Relaxed surfaces of Ti2NbBi (P42/mmc)

Miller indices refer to the conventional cell with roughly a = 5.3 Å, c = 5.3 Å. A slab's termination, or an adsorbate's site, needn't be the most stable one. Unless it was free, the lattice is the bulk crystal's, which may come from another functional.

A (211) slab (10 Bi, 10 Nb and 20 Ti atoms), relaxed in PBEsol:
40
Lattice="7.444 0 0 0.0219 9.1215 0 0 0 24.4596" pbc="T T F"
Ti 6.626 0.94 7.669
Nb 4.504 5.588 7.692
Bi 1.749 4.446 7.781
Bi 1.954 8.944 7.763
Ti 3.912 2.034 8.004
Ti 7.162 6.621 7.987
Nb 6.238 3.827 8.522
Ti 4.834 8.321 8.63
Nb 0.871 2.192 9.487
Ti 2.824 6.741 9.569
Ti 3.721 3.804 9.962
Ti 7.448 8.319 9.961
Bi 5.591 1.514 10.233
Bi 5.579 6.052 10.267
Nb 2.774 0.793 10.518
Ti 0.911 5.31 10.556
Ti 6.553 3.775 11.672
Nb 4.585 8.349 11.653
Ti 0.096 0.777 12.204
Bi 1.856 3.051 12.23
Bi 1.866 7.612 12.23
Ti 3.615 5.325 12.256
Ti 4.602 2.326 12.787
Nb 6.592 6.874 12.807
Ti 2.8 0.792 13.903
Nb 0.937 5.309 13.942
Bi 5.576 0.05 14.193
Bi 5.564 4.588 14.226
Ti 7.434 2.298 14.497
Ti 3.729 6.905 14.499
Ti 0.909 8.483 14.891
Nb 2.84 3.91 14.973
Ti 6.343 6.902 15.83
Nb 4.917 2.275 15.938
Ti 7.243 4.068 16.456
Ti 4.015 8.603 16.472
Bi 1.962 1.656 16.679
Bi 1.779 6.28 16.697
Nb 6.651 0.514 16.767
Ti 4.529 5.162 16.79

A (112) slab (10 Bi, 10 Nb and 20 Ti atoms), relaxed in PBEsol:
40
Lattice="7.455 0 0 0 9.1215 0 0 0 24.4522" pbc="T T F"
Ti 2.925 0.995 7.7
Bi 5.473 4.372 7.735
Ti 0.802 5.556 7.7
Bi 5.709 8.933 7.735
Nb 0.242 2.044 8.017
Nb 3.485 6.604 8.017
Ti 2.62 3.77 8.635
Ti 1.107 8.331 8.635
Ti 4.646 2.173 9.557
Ti 6.537 6.734 9.557
Nb 0.001 3.731 9.929
Nb 3.727 8.291 9.929
Bi 1.893 1.475 10.262
Bi 1.835 6.036 10.262
Ti 6.579 0.721 10.474
Ti 4.603 5.282 10.474
Ti 2.849 3.756 11.685
Ti 0.878 8.317 11.685
Nb 3.858 0.739 12.226
Bi 5.591 3.02 12.226
Nb 7.324 5.3 12.226
Bi 5.591 7.58 12.226
Ti 0.878 2.283 12.767
Ti 2.849 6.844 12.767
Ti 6.579 0.757 13.979
Ti 4.603 5.318 13.979
Bi 1.893 0.003 14.191
Bi 1.835 4.564 14.191
Nb 3.727 2.309 14.523
Nb 0.001 6.869 14.523
Ti 6.537 3.866 14.895
Ti 4.646 8.427 14.895
Ti 1.107 2.269 15.817
Ti 2.62 6.83 15.817
Nb 3.485 3.996 16.435
Nb 0.242 8.556 16.435
Bi 5.709 1.667 16.717
Bi 5.473 6.228 16.717
Ti 2.925 0.483 16.752
Ti 0.802 5.044 16.752

A (311) slab (28 Bi, 28 Nb and 56 Ti atoms), relaxed in PBEsol:
112
Lattice="12.9061 0 0 -4.3316 14.244 0 0 0 25.9029" pbc="T T F"
Bi 8.309 12.275 7.307
Ti 10.76 5.037 7.793
Bi 1.972 6.536 8.024
Ti -1.937 11.305 8.01
Bi -0.114 13.64 7.974
Ti 10.63 2.258 8.133
Ti 8.487 9.467 8.106
Nb 1.738 11.305 8.147
Nb 3.961 4.235 8.163
Ti 3.416 9.055 8.64
Bi 8.417 0.462 8.712
Ti 5.606 1.953 8.665
Ti 8.625 3.514 8.714
Bi 6.32 7.609 8.745
Nb 0.552 9.135 8.69
Ti 6.394 10.575 8.744
Nb 2.842 1.936 8.755
Nb -2.794 13.772 9.332
Ti 6.823 13.76 9.333
Ti 9.056 6.469 9.377
Ti 6.394 4.686 9.535
Nb -0.654 6.642 9.462
Ti 4.226 11.786 9.513
Bi 0.057 2.034 9.691
Bi -2.205 9.033 9.808
Ti 1.63 4.461 10.044
Ti -0.514 11.521 10.121
Nb 9.179 11.56 10.114
Nb 11.242 4.398 10.186
Ti 4.175 6.099 10.18
Ti 2.014 13.201 10.172
Ti 4.25 0.381 10.846
Nb 10.143 1.975 10.797
Bi 4.229 3.263 10.797
Nb 7.924 9.186 10.85
Bi 2.07 10.338 10.784
Ti 6.944 2.032 10.892
Ti 2.074 7.461 10.897
Ti 4.818 9.26 10.858
Bi 6.501 11.705 11.393
Bi 8.604 4.443 11.459
Nb 7.058 6.937 11.674
Nb 4.797 14.102 11.688
Ti 8.086 14.152 11.68
Ti 2.079 1.634 11.756
Ti 10.174 6.923 11.784
Ti -0.09 8.711 11.775
Bi -0.013 5.831 12.217
Bi -2.173 12.962 12.162
Ti -0.017 2.924 12.529
Nb 5.891 4.789 12.494
Nb 3.79 11.85 12.455
Ti 2.676 4.85 12.578
Ti -2.191 10.05 12.552
Ti 0.442 11.832 12.628
Bi 4.328 7.203 12.945
Bi 2.094 14.19 12.958
Ti 8.077 2.299 13.325
Ti 5.979 9.561 13.275
Nb 4.862 2.36 13.409
Ti 10.77 4.224 13.374
Nb 2.631 9.543 13.447
Ti 8.612 11.343 13.351
Bi 10.766 1.317 13.686
Bi 8.594 8.43 13.741
Ti 0.579 0.225 14.119
Ti 8.674 5.515 14.146
Ti 6.511 12.682 14.127
Nb 3.695 0.212 14.229
Ti -1.665 7.24 14.223
Nb 1.624 7.291 14.215
Bi 2.149 2.706 14.443
Bi -0.079 9.687 14.51
Ti 3.809 5.117 15.011
Ti 1.603 12.132 15.045
Ti 4.347 13.932 15.006
Bi 6.524 3.885 15.106
Nb 0.61 5.174 15.105
Ti 6.503 6.768 15.057
Bi 4.352 11.055 15.119
Nb -1.502 12.207 15.053
Ti 6.578 1.05 15.723
Nb -0.489 2.751 15.716
Ti 4.408 8.191 15.731
Nb -2.758 9.832 15.789
Ti 6.935 9.872 15.782
Ti 9.123 2.688 15.859
Bi 8.627 12.36 16.094
Bi 10.696 5.115 16.212
Nb 11.407 0.507 16.441
Ti 4.359 2.463 16.368
Ti 2.195 9.607 16.389
Ti 1.697 0.68 16.526
Ti -0.402 7.633 16.57
Nb 9.215 7.621 16.571
Nb 7.911 5.212 17.148
Ti 2.128 3.635 17.189
Ti 5.147 5.196 17.238
Bi 2.336 6.687 17.191
Ti 0.027 10.818 17.159
Nb 5.87 12.258 17.213
Bi 0.102 13.784 17.158
Ti 3.006 12.338 17.263
Nb 6.792 2.914 17.74
Ti 0.123 4.891 17.77
Nb 4.684 10.088 17.756
Ti -2.065 11.926 17.797
Bi 8.781 0.613 17.879
Bi 6.535 7.753 17.929
Ti 8.358 10.088 17.893
Ti -0.007 2.112 18.109
Bi -1.888 9.117 18.596

A (101) slab (6 Bi, 6 Nb and 12 Ti atoms), relaxed in PBEsol with the first 8 atoms held:
24
Lattice="5.2715 0 0 0 7.444 0 0 0 25.0215" pbc="T T F"
Nb 0 4.639 11.118
Ti 2.636 6.506 11.112
Ti 1.326 1.845 12.048
Ti 3.945 1.845 12.048
Ti 2.636 4.627 12.985
Nb 0 6.494 12.979
Bi 0 3.7 13.909
Bi 2.636 7.422 13.909
Nb 0 0.643 7.518
Ti 2.636 3.077 7.505
Ti 1.305 5.62 8.473
Ti 3.966 5.62 8.473
Nb 0 2.738 8.937
Ti 2.636 0.872 9.02
Bi 2.636 3.665 10.231
Bi 0 0.041 10.266
Nb 0 0.977 14.929
Ti 2.636 2.715 14.861
Ti 1.314 5.54 15.765
Ti 3.957 5.54 15.765
Ti 2.636 0.725 16.738
Nb 0 2.848 16.681
Bi 2.636 3.629 17.625
Bi 0 7.371 17.688

A (210) slab (20 Bi, 20 Nb and 40 Ti atoms), relaxed in PBEsol:
80
Lattice="5.256 0 0 0 23.5748 0 0 0 26.5674" pbc="T T F"
Bi 0 21.064 7.3
Bi 2.628 1.002 8.218
Bi 2.628 12.746 8.174
Ti 0 2.323 8.375
Ti 0 14.016 8.402
Ti 2.628 21.449 8.525
Ti 2.628 9.67 8.643
Ti 2.628 4.002 8.727
Ti 2.628 15.709 8.713
Nb 1.401 18.823 8.706
Nb 3.854 18.823 8.706
Nb 1.42 7.111 8.758
Nb 3.836 7.111 8.758
Ti 0 23.482 9.095
Ti 0 11.676 9.153
Bi 0 4.756 9.819
Bi 0 16.485 9.801
Ti 0 9.358 10.205
Ti 0 21.191 10.248
Nb 1.37 2.302 10.765
Nb 3.886 2.302 10.765
Ti 2.628 11.155 10.806
Nb 1.378 14.037 10.772
Nb 3.878 14.037 10.772
Ti 2.628 22.927 10.794
Ti 2.628 5.352 10.938
Ti 2.628 17.104 10.919
Bi 2.628 20.018 11.01
Bi 2.628 8.252 11.099
Ti 0 7.035 11.625
Ti 0 18.794 11.567
Bi 0 23.57 12.029
Bi 0 11.743 12.071
Ti 0 4.702 12.748
Ti 0 16.493 12.744
Ti 2.628 0.604 13.18
Ti 2.628 12.383 13.23
Nb 1.303 21.225 13.234
Nb 3.953 21.225 13.234
Bi 2.628 3.536 13.284
Nb 1.303 9.422 13.333
Nb 3.953 9.422 13.333
Bi 2.628 15.324 13.284
Ti 2.628 18.265 13.338
Ti 2.628 6.469 13.387
Ti 0 2.37 13.819
Ti 0 14.154 13.824
Bi 0 7.077 14.538
Bi 0 18.904 14.497
Ti 0 0.037 14.943
Ti 0 11.853 15.001
Bi 2.628 22.396 15.468
Ti 2.628 1.721 15.629
Bi 2.628 10.629 15.558
Ti 2.628 13.543 15.649
Nb 1.37 4.77 15.802
Nb 3.886 4.77 15.802
Ti 2.628 7.72 15.773
Nb 1.378 16.61 15.796
Nb 3.878 16.61 15.796
Ti 2.628 19.493 15.761
Ti 0 9.456 16.319
Ti 0 21.289 16.362
Bi 0 2.316 16.748
Bi 0 14.162 16.767
Ti 0 18.972 17.414
Ti 0 7.165 17.472
Ti 2.628 3.07 17.84
Nb 1.42 23.537 17.809
Nb 3.836 23.537 17.809
Nb 1.401 11.824 17.862
Nb 3.854 11.824 17.862
Ti 2.628 14.938 17.854
Ti 2.628 20.977 17.924
Ti 2.628 9.198 18.043
Ti 0 4.75 18.192
Ti 0 16.631 18.166
Bi 2.628 6.07 18.349
Bi 2.628 17.901 18.394
Bi 0 9.583 19.268

A (310) slab (28 Bi, 28 Nb and 56 Ti atoms), relaxed in PBEsol:
112
Lattice="10.5119 0 0 0 16.6699 0 0 0 26.4489" pbc="T T F"
Bi 2.61 0.762 7.202
Bi 10.473 9.08 7.351
Ti 2.61 3.602 7.98
Ti 7.715 1.671 8.128
Ti 5.277 16.517 8.129
Ti 10.449 16.594 8.144
Nb 3.732 6.465 8.369
Nb 1.334 6.617 8.417
Nb 6.46 6.74 8.545
Nb 9.078 6.701 8.458
Ti 2.64 9.184 8.578
Bi 2.544 12.446 8.638
Ti 7.837 9.274 8.653
Bi 7.808 12.488 8.73
Ti 5.176 13.857 8.789
Ti 10.445 13.918 8.832
Bi 5.339 4.022 8.959
Bi 10.4 4.071 8.954
Ti 2.702 15.395 9.282
Ti 7.979 15.586 9.337
Ti 10.42 11.227 9.433
Ti 5.159 11.254 9.503
Nb 3.905 1.542 9.831
Nb 1.423 1.681 9.88
Nb 9.253 1.588 10.093
Nb 6.551 1.616 10.21
Ti 5.254 8.703 10.169
Ti 2.629 4.587 10.304
Ti 7.856 4.598 10.256
Ti 10.481 8.728 10.284
Bi 2.609 7.468 10.843
Bi 5.346 15.756 10.846
Bi 7.866 7.498 10.881
Ti 2.583 10.443 10.909
Bi 0.117 15.833 10.852
Ti 7.843 10.446 10.998
Ti 5.275 6.15 11.145
Ti 10.45 6.176 11.13
Nb 3.991 13.225 11.264
Nb 9.22 13.308 11.318
Nb 1.327 13.246 11.404
Nb 6.622 13.207 11.528
Ti 2.731 16.315 11.907
Ti 5.379 3.763 12.034
Ti 7.978 16.26 12.032
Ti 0.129 3.802 12.058
Bi 10.48 10.834 12.344
Bi 5.217 10.761 12.355
Bi 2.76 2.511 12.451
Bi 8.023 2.569 12.601
Ti 5.398 1.25 12.767
Ti 0.124 1.281 12.78
Ti 2.585 5.36 12.863
Ti 7.856 5.457 12.894
Nb 3.936 8.295 13.221
Nb 6.526 8.307 13.248
Nb 1.27 8.363 13.201
Nb 9.192 8.375 13.228
Ti 2.6 11.213 13.555
Ti 7.841 11.31 13.586
Ti 0.142 15.42 13.682
Ti 5.38 15.389 13.669
Bi 2.767 14.1 13.848
Bi 8.016 14.159 13.998
Bi 5.224 5.835 14.105
Bi 10.473 5.909 14.094
Ti 2.722 0.41 14.417
Ti 0.123 12.907 14.415
Ti 5.385 12.868 14.391
Ti 7.987 0.355 14.542
Nb 1.366 3.463 14.921
Nb 6.583 3.424 15.045
Nb 3.964 3.362 15.131
Nb 9.246 3.445 15.185
Ti 0.019 10.52 15.304
Ti 5.194 10.494 15.319
Ti 2.587 6.224 15.451
Ti 7.839 6.227 15.54
Bi 5.373 0.837 15.597
Bi 0.09 0.914 15.603
Bi 2.61 9.172 15.568
Bi 7.865 9.202 15.606
Ti 7.885 12.083 16.145
Ti 5.225 7.942 16.165
Ti 2.6 12.072 16.193
Nb 1.295 15.054 16.239
Ti 10.51 7.967 16.28
Nb 3.997 15.081 16.356
Nb 6.679 14.989 16.569
Nb 9.161 15.128 16.618
Ti 10.415 5.416 16.946
Ti 5.164 5.443 17.016
Ti 2.723 1.084 17.112
Ti 7.958 1.275 17.167
Bi 0.083 12.648 17.49
Bi 5.144 12.598 17.495
Ti 5.189 2.752 17.617
Ti 10.432 2.813 17.66
Bi 2.553 4.181 17.719
Bi 7.8 4.224 17.811
Ti 2.582 7.395 17.796
Ti 7.896 7.486 17.871
Nb 1.204 9.93 17.904
Nb 3.822 9.969 17.991
Nb 6.59 10.053 18.032
Nb 8.988 10.205 18.08
Ti 5.193 0.076 18.305
Ti 0.021 0.153 18.32
Ti 2.459 14.999 18.321
Ti 7.866 13.068 18.468
Bi 5.217 7.59 19.098
Bi 7.865 15.908 19.247

A (100) slab (12 Bi, 12 Nb and 24 Ti atoms), relaxed in PBEsol with the first 18 atoms held:
48
Lattice="7.444 0 0 -0.0219 7.444 0 0 0 30.5944" pbc="T T F"
Ti 3.722 0 12.661
Ti -0.011 3.722 12.661
Nb 0.928 0.931 13.988
Bi 5.578 1.861 13.988
Nb 2.783 2.792 13.988
Nb 4.639 4.653 13.988
Bi 1.845 5.583 13.988
Nb 6.494 6.514 13.988
Ti 3.722 0 15.314
Ti -0.011 3.722 15.314
Ti 6.505 0.936 16.624
Bi 1.856 1.861 16.624
Ti 4.65 2.786 16.624
Ti 2.772 4.658 16.624
Bi 5.567 5.583 16.624
Ti 0.917 6.508 16.624
Ti 3.722 0 17.933
Ti -0.011 3.722 17.933
Ti 3.722 0 7.692
Bi 5.694 1.978 8.389
Bi 1.728 5.466 8.389
Nb 1.038 0.888 8.893
Nb 2.827 2.681 8.893
Nb 4.595 4.763 8.893
Nb 6.384 6.556 8.893
Ti -0.011 3.722 9.895
Ti 3.722 0 10.078
Ti 6.512 0.926 11.256
Ti 4.639 2.793 11.256
Ti 2.783 4.651 11.256
Ti 0.91 6.518 11.256
Bi 1.824 1.893 11.434
Bi 5.598 5.551 11.434
Bi 5.558 1.842 19.143
Bi 1.864 5.602 19.143
Nb 0.916 0.912 19.328
Nb 2.802 2.803 19.328
Nb 4.62 4.641 19.328
Nb 6.506 6.532 19.328
Ti -0.011 3.722 20.568
Ti 3.722 0 20.699
Ti 6.542 1.017 21.659
Ti 4.731 2.823 21.659
Ti 2.691 4.621 21.659
Ti 0.88 6.427 21.659
Bi 1.953 1.764 22.164
Bi 5.469 5.68 22.164
Ti -0.011 3.722 22.929

A (102) slab (20 Bi, 20 Nb and 40 Ti atoms), relaxed in PBEsol:
80
Lattice="5.2715 0 0 0 23.5609 0 0 0 26.5396" pbc="T T F"
Bi 2.636 23.365 7.306
Bi 0 3.388 8.205
Bi 0 15.099 8.16
Ti 2.636 4.738 8.33
Ti 2.636 16.406 8.346
Nb 0 0.262 8.559
Nb 0 12.063 8.707
Nb 0 6.311 8.799
Nb 0 17.991 8.792
Ti 1.267 21.228 8.799
Ti 4.004 21.228 8.799
Ti 1.233 9.52 8.871
Ti 4.038 9.52 8.871
Ti 2.636 2.244 9.058
Ti 2.636 14.012 9.158
Bi 2.636 7.123 9.791
Bi 2.636 18.839 9.753
Ti 2.636 11.69 10.248
Ti 2.636 23.485 10.269
Nb 0 1.701 10.738
Ti 1.301 4.691 10.752
Ti 3.971 4.691 10.752
Nb 0 13.5 10.788
Ti 1.299 16.425 10.76
Ti 3.972 16.425 10.76
Nb 0 7.692 10.916
Nb 0 19.44 10.882
Bi 0 22.369 11.042
Bi 0 10.609 11.152
Ti 2.636 9.394 11.631
Ti 2.636 21.147 11.578
Bi 2.636 2.336 11.998
Bi 2.636 14.082 12.065
Ti 2.636 7.043 12.741
Ti 2.636 18.822 12.721
Nb 0 2.953 13.107
Ti 1.344 0 13.213
Ti 3.927 0 13.213
Nb 0 14.741 13.193
Bi 0 5.876 13.27
Ti 1.344 11.753 13.326
Ti 3.927 11.753 13.326
Bi 0 17.657 13.27
Nb 0 20.573 13.346
Nb 0 8.8 13.433
Ti 2.636 4.71 13.798
Ti 2.636 16.491 13.819
Bi 2.636 9.417 14.542
Bi 2.636 21.232 14.474
Ti 2.636 2.359 14.909
Ti 2.636 14.167 14.962
Bi 0 1.144 15.387
Bi 0 12.944 15.497
Nb 0 4.06 15.623
Nb 0 15.874 15.657
Ti 1.301 7.062 15.787
Ti 3.971 7.062 15.787
Nb 0 10.051 15.802
Ti 1.299 18.889 15.78
Ti 3.972 18.889 15.78
Nb 0 21.814 15.751
Ti 2.636 0.062 16.292
Ti 2.636 11.829 16.271
Bi 2.636 4.63 16.749
Bi 2.636 16.475 16.787
Ti 2.636 21.302 17.381
Ti 2.636 9.509 17.482
Ti 1.233 2.233 17.668
Ti 4.038 2.233 17.668
Nb 0 5.442 17.741
Ti 1.267 14.086 17.741
Ti 4.004 14.086 17.741
Nb 0 17.323 17.747
Nb 0 23.25 17.833
Nb 0 11.49 17.98
Ti 2.636 7.015 18.209
Ti 2.636 18.907 18.194
Bi 0 8.365 18.335
Bi 0 20.214 18.38
Bi 2.636 11.949 19.234

A (103) slab (28 Bi, 28 Nb and 56 Ti atoms), relaxed in PBEsol:
112
Lattice="10.543 0 0 0 16.665 0 0 0 26.418" pbc="T T F"
Bi 0.003 8.201 7.337
Bi 2.625 16.468 7.343
Nb 5.277 8.47 7.895
Ti 2.746 7.431 8.108
Ti 7.801 7.425 8.103
Nb 10.539 11.006 8.112
Ti 3.973 14.16 8.548
Bi 0.005 3.245 8.615
Ti 9.322 14.025 8.586
Ti 1.29 14.074 8.584
Ti 6.582 14.2 8.56
Nb 10.513 0.014 8.665
Nb 5.274 0.118 8.67
Bi 5.277 3.343 8.712
Ti 2.607 4.69 8.775
Ti 7.943 4.686 8.753
Bi 2.764 11.505 8.904
Bi 7.776 11.499 8.907
Nb 5.271 6.301 9.328
Ti 2.648 2.014 9.388
Nb 0.004 6.139 9.366
Ti 7.913 2.085 9.505
Ti 1.291 9.149 9.936
Ti 9.253 9.135 9.941
Ti 3.976 9.083 10.035
Ti 6.569 9.079 10.042
Nb 5.278 12.136 10.227
Ti 7.914 16.176 10.186
Nb 0.007 12.039 10.305
Ti 2.599 16.173 10.28
Bi 2.666 6.623 10.803
Bi 7.878 6.608 10.796
Nb 10.531 1.235 10.894
Nb 5.26 1.256 10.936
Bi 10.539 14.946 10.942
Bi 5.261 14.998 10.884
Ti 2.691 13.651 11.159
Ti 7.847 13.67 11.157
Ti 1.32 4.087 11.299
Ti 9.215 4.07 11.307
Ti 3.959 4.08 11.419
Ti 6.571 4.081 11.436
Nb 10.541 7.113 11.846
Nb 5.274 7.185 12.017
Ti 2.606 11.233 12.026
Ti 7.925 11.239 12.017
Bi 2.606 1.633 12.325
Bi 7.908 1.609 12.342
Bi 10.535 9.967 12.488
Bi 5.268 10.06 12.54
Ti 2.66 8.749 12.791
Ti 7.873 8.742 12.786
Nb 5.26 12.909 12.844
Nb 10.524 12.806 12.944
Ti 1.336 15.844 13.221
Ti 3.916 15.822 13.196
Ti 6.607 15.799 13.197
Ti 9.187 15.821 13.222
Nb 5.253 2.172 13.474
Nb 10.531 2.069 13.574
Ti 2.602 6.236 13.632
Ti 7.931 6.229 13.627
Bi 10.539 4.918 13.878
Bi 5.263 5.01 13.93
Bi 7.878 13.345 14.093
Bi 2.636 13.369 14.076
Ti 2.654 3.739 14.401
Ti 7.877 3.745 14.392
Nb 0.002 7.793 14.401
Nb 5.27 7.865 14.572
Ti 1.3 10.897 14.982
Ti 9.231 10.897 14.999
Ti 3.944 10.908 15.111
Ti 6.591 10.891 15.119
Ti 2.576 1.308 15.261
Ti 7.963 1.326 15.259
Bi 5.268 0.031 15.476
Nb 5.259 13.743 15.524
Nb 10.532 13.722 15.482
Bi 10.532 16.645 15.534
Bi 2.607 8.37 15.622
Bi 7.937 8.355 15.615
Nb 5.278 2.939 16.113
Ti 7.871 15.47 16.138
Nb 0.006 2.842 16.191
Ti 2.642 15.466 16.232
Ti 1.298 5.899 16.376
Ti 9.248 5.895 16.383
Ti 3.982 5.843 16.477
Ti 6.562 5.829 16.482
Ti 2.642 12.893 16.913
Ti 7.92 12.964 17.03
Nb 0 8.677 17.09
Nb 5.276 8.839 17.052
Bi 2.504 3.479 17.511
Bi 8.036 3.472 17.514
Ti 7.879 10.288 17.643
Ti 2.672 10.291 17.665
Bi 0.005 11.635 17.706
Nb 0.002 14.86 17.748
Ti 6.561 0.904 17.834
Ti 4.051 0.953 17.832
Bi 5.277 11.733 17.803
Nb 5.241 14.964 17.753
Ti 1.31 0.778 17.858
Ti 9.245 0.818 17.87
Nb 5.267 3.972 18.306
Ti 8.017 7.547 18.31
Ti 2.529 7.553 18.315
Nb 0.006 6.508 18.523
Bi 5.274 6.777 19.081
Bi 7.897 15.175 19.075

A (201) slab (20 Bi, 20 Nb and 40 Ti atoms), relaxed in PBEsol:
80
Lattice="5.2715 0 0 0 23.5193 0 0 0 26.5604" pbc="T T F"
Bi 0 1.388 7.295
Bi 2.636 9.572 8.173
Bi 2.636 21.288 8.192
Nb 0 8.298 8.37
Nb 0 19.986 8.378
Ti 2.636 0.871 8.519
Ti 2.636 12.575 8.629
Ti 2.636 18.397 8.731
Ti 1.376 3.48 8.826
Ti 3.895 3.48 8.826
Ti 2.636 6.692 8.766
Ti 1.396 15.096 8.779
Ti 3.875 15.096 8.779
Nb 0 22.396 9.054
Nb 0 10.601 9.168
Bi 0 17.486 9.707
Bi 0 5.849 9.776
Nb 0 13.04 10.073
Nb 0 1.148 10.284
Ti 1.352 19.964 10.713
Ti 3.919 19.964 10.713
Ti 1.349 8.319 10.766
Ti 3.922 8.319 10.766
Ti 2.636 11.12 10.788
Ti 2.636 22.878 10.769
Ti 2.636 5.247 10.935
Ti 2.636 16.981 10.936
Bi 2.636 2.271 11.052
Bi 2.636 14.038 11.085
Nb 0 3.52 11.535
Nb 0 15.268 11.636
Bi 0 22.265 12
Bi 0 10.68 12.073
Nb 0 17.619 12.696
Nb 0 5.82 12.763
Ti 1.296 1.065 13.217
Ti 3.975 1.065 13.217
Ti 2.636 9.972 13.216
Ti 2.636 21.736 13.204
Ti 2.636 4.095 13.344
Bi 2.636 7.034 13.28
Ti 1.296 13.002 13.343
Ti 3.975 13.002 13.343
Bi 2.636 18.793 13.28
Ti 2.636 15.85 13.356
Nb 0 8.248 13.798
Nb 0 19.967 13.865
Bi 0 3.387 14.487
Bi 0 15.321 14.56
Nb 0 22.318 14.925
Nb 0 10.547 15.025
Bi 2.636 0.029 15.476
Bi 2.636 11.796 15.509
Ti 2.636 8.82 15.626
Ti 2.636 20.605 15.624
Ti 2.636 2.947 15.773
Ti 1.349 5.749 15.794
Ti 3.922 5.749 15.794
Ti 2.636 14.708 15.791
Ti 1.352 17.622 15.847
Ti 3.919 17.622 15.847
Nb 0 12.919 16.276
Nb 0 1.027 16.487
Bi 0 8.218 16.784
Bi 0 20.1 16.854
Nb 0 3.466 17.392
Nb 0 15.191 17.506
Ti 1.376 10.587 17.734
Ti 3.895 10.587 17.734
Ti 2.636 7.375 17.795
Ti 2.636 19.189 17.829
Ti 1.396 22.49 17.782
Ti 3.875 22.49 17.782
Ti 2.636 1.492 17.932
Ti 2.636 13.197 18.041
Nb 0 5.769 18.191
Nb 0 17.6 18.183
Bi 2.636 4.495 18.387
Bi 2.636 16.299 18.368
Bi 0 12.679 19.265
